Relaxed structures from a DFT study of these cases:
- solid Ca(hmds)2(tmeda); molecular crystal, 2 formula units per primitive cell, hypothetical packing copied from the Sr analogue
- gaseous Ca(hmds)2(tmeda); 2 formula units per primitive cell, hypothetical packing copied from the Sr analogue

They can include metastable forms, forms that only their symmetry keeps from distorting, and reference structures, such as a clean host or a free molecule. Many lattices were held, and may come from another functional.

The crystal (CaSi4C18H52N4), relaxed in rev-vdW-DF2 with the lattice free:
{"group": "C2/c", "cell": {"a": 8.536, "b": 17.287, "c": 20.108, "beta": 102.16}, "sites": [["C", "8f", 0.0176, 0.1758, 0.5087], ["C", "8f", 0.091, 0.3773, 0.7586], ["C", "8f", 0.1296, 0.316, 0.8693], ["C", "8f", 0.15, 0.3989, 0.0513], ["C", "8f", 0.1654, 0.1907, 0.1953], ["C", "8f", 0.1773, 0.0374, 0.3748], ["C", "8f", 0.1916, 0.4148, 0.2044], ["C", "8f", 0.2026, 0.0388, 0.5788], ["C", "8f", 0.224, 0.2996, 0.3662], ["Ca", "4e", 0, 0.1873, 0.75], ["H", "8f", 0.0006, 0.3136, 0.8686], ["H", "8f", 0.0375, 0.432, 0.046], ["H", "8f", 0.0418, 0.2318, 0.9872], ["H", "8f", 0.0715, 0.1371, 0.0222], ["H", "8f", 0.0789, 0.4483, 0.1947], ["H", "8f", 0.11, 0.1362, 0.1724], ["H", "8f", 0.1108, 0.2389, 0.1629], ["H", "8f", 0.1114, 0.054, 0.4141], ["H", "8f", 0.1115, 0.0609, 0.3257], ["H", "8f", 0.1123, 0.0044, 0.0558], ["H", "8f", 0.1134, 0.1857, 0.4802], ["H", "8f", 0.1198, 0.3369, 0.052], ["H", "8f", 0.133, 0.4318, 0.786], ["H", "8f", 0.1389, 0.3777, 0.7118], ["H", "8f", 0.1393, 0.1973, 0.2463], ["H", "8f", 0.1407, 0.2961, 0.4014], ["H", "8f", 0.1543, 0.3207, 0.3171], ["H", "8f", 0.1558, 0.3542, 0.2104], ["H", "8f", 0.1776, 0.3712, 0.8932], ["H", "8f", 0.1868, 0.2673, 0.9001], ["H", "8f", 0.198, 0.4098, 0.0055], ["H", "8f", 0.2043, 0.4339, 0.6123], ["H", "8f", 0.215, 0.453, 0.4561], ["H", "8f", 0.228, 0.4859, 0.3733], ["H", "8f", 0.2355, 0.0653, 0.7465], ["H", "8f", 0.2368, 0.2602, 0.6406], ["N", "8f", 0.028, 0.1234, 0.8523], ["N", "8f", 0.1598, 0.3097, 0.7997], ["Si", "8f", 0.1046, 0.1331, 0.5955], ["Si", "8f", 0.2018, 0.0713, 0.8688]]}

A free molecule (18 C, 1 Ca, 52 H, 4 N and 4 Si atoms), relaxed in rev-vdW-DF2:
79
pbc="F F F"
H 3.219 -2.676 2.353
H 1.424 -2.699 2.404
H 2.311 -1.183 2.735
H 4.356 -1.447 0.595
H 3.41 -0.591 -0.666
H 3.373 0.018 0.991
H -0.302 -4.041 -2.236
H -1.406 -2.681 -1.787
H -0.421 -3.457 -0.544
H 0.711 -2.646 -3.944
H 1.316 -1.011 -3.513
H -0.439 -1.352 -3.492
H 3.233 -3.483 -0.024
H 1.501 -3.659 0.312
H 2.722 -2.059 -2.021
H 2.078 -3.708 -2.126
H -0.693 -3.181 1.61
H -1.86 -3.354 2.928
H -0.84 -1.905 2.857
H -4.823 -0.555 1.998
H -3.422 -0.111 2.997
H -4.237 -1.678 3.245
H -4.612 -2.761 -0.159
H -4.142 -3.851 1.165
H -3.14 -3.743 -0.301
H 2.669 0.504 -2.41
H 2.859 2.002 -3.332
H 1.229 1.378 -3.015
H 1.567 4.965 -0.679
H 0.43 4.163 -1.786
H 2.049 4.64 -2.359
H 4.508 1.891 -0.253
H 4.072 3.492 0.377
H 4.543 3.308 -1.328
H -4.718 1.34 0.537
H -4.26 2.503 -0.729
H -3.227 2.29 0.708
H -3.58 -1.235 -2.692
H -4.482 0.294 -2.85
H -4.936 -0.884 -1.599
H -1.042 0.639 -2.652
H -0.879 1.904 -1.392
H -2.115 2.038 -2.648
H 0.214 4.759 1.286
H -0.648 4.142 2.715
H -1.187 3.686 1.079
H 2.873 3.677 2.434
H 3.034 1.975 2.913
H 1.995 3.073 3.857
H 0.485 0.114 2.877
H -1.052 0.711 2.173
H -0.422 1.398 3.675
N -2.047 -0.667 0.114
N 1.253 1.742 0.207
C 2.3 -2.098 2.126
C 3.413 -0.898 0.387
C -0.429 -3.143 -1.595
C 0.556 -1.769 -3.282
C 2.25 -2.972 -0.114
C 1.968 -2.738 -1.593
C -1.407 -2.621 2.24
C -3.915 -0.951 2.48
C -3.751 -3.155 0.404
C 2.231 1.505 -2.574
C 1.492 4.232 -1.499
C 3.989 2.832 -0.501
C -3.864 1.758 -0.019
C -4.079 -0.431 -2.124
C -1.605 1.319 -1.986
C -0.298 3.877 1.703
C 2.32 2.812 2.835
C -0.121 1.018 2.685
N 2.24 -1.737 0.698
N 0.636 -2.157 -1.862
Si -2.758 -1.758 1.218
Si 2.178 2.545 -0.983
Si -2.887 0.409 -0.914
Si 0.838 2.366 1.743
Ca 0.201 -0.272 -0.081

A free molecule (18 C, 1 Ca, 52 H, 4 N and 4 Si atoms), relaxed in rev-vdW-DF2:
79
pbc="F F F"
H 3.147 -2.489 2.564
H 1.355 -2.566 2.497
H 2.173 -1.013 2.838
H 4.364 -1.28 0.84
H 3.476 -0.487 -0.502
H 3.317 0.165 1.132
H -0.01 -4.058 -2.264
H -1.173 -2.719 -1.913
H -0.268 -3.462 -0.592
H -0.097 -1.382 -3.558
H 1.107 -2.66 -3.901
H 1.646 -1.009 -3.442
H 3.334 -3.373 0.226
H 1.585 -3.577 0.437
H 2.947 -2.016 -1.844
H 2.342 -3.679 -1.951
H -4.401 -2.97 -0.594
H -4.058 -4.037 0.788
H -2.889 -3.899 -0.544
H -1.018 -1.965 2.812
H -0.663 -3.192 1.56
H -1.941 -3.479 2.748
H -3.688 -0.325 2.73
H -4.451 -1.932 2.857
H -4.958 -0.803 1.581
H 2.883 2.119 -3.207
H 1.323 1.325 -2.929
H 2.827 0.632 -2.248
H 1.18 4.988 -0.692
H 0.218 4.058 -1.86
H 1.817 4.691 -2.327
H 4.376 2.237 0.022
H 3.777 3.84 0.494
H 4.377 3.571 -1.157
H -4.524 1.394 0.559
H -4.148 2.511 -0.775
H -2.996 2.299 0.567
H -3.728 -1.232 -2.762
H -4.566 0.34 -2.865
H -5.001 -0.821 -1.592
H -1.065 0.505 -2.823
H -0.821 1.779 -1.578
H -2.078 1.953 -2.802
H 0.332 4.8 1.536
H -0.667 4.153 2.857
H -1.142 3.882 1.159
H 2.847 3.407 2.648
H 2.813 1.684 3.073
H 1.846 2.849 4.008
H -1.283 0.779 2.079
H -0.684 1.361 3.643
H 0.175 0.06 2.824
N -2.026 -0.746 -0.031
N 1.152 1.78 0.263
C 2.229 -1.946 2.259
C 3.421 -0.765 0.559
C -0.203 -3.157 -1.644
C 0.884 -1.779 -3.264
C 2.35 -2.886 0.048
C 2.175 -2.698 -1.455
C -3.602 -3.329 0.075
C -1.473 -2.698 2.126
C -4.086 -1.172 2.146
C 2.288 1.573 -2.455
C 1.243 4.24 -1.499
C 3.806 3.112 -0.332
C -3.712 1.77 -0.083
C -4.155 -0.408 -2.166
C -1.581 1.215 -2.15
C -0.281 3.939 1.846
C 2.191 2.592 2.992
C -0.364 1.009 2.648
N 2.254 -1.63 0.819
N 0.858 -2.15 -1.838
Si -2.77 -1.893 0.993
Si 2.059 2.642 -0.899
Si -2.86 0.368 -1.024
Si 0.721 2.336 1.821
Ca 0.213 -0.272 -0.112
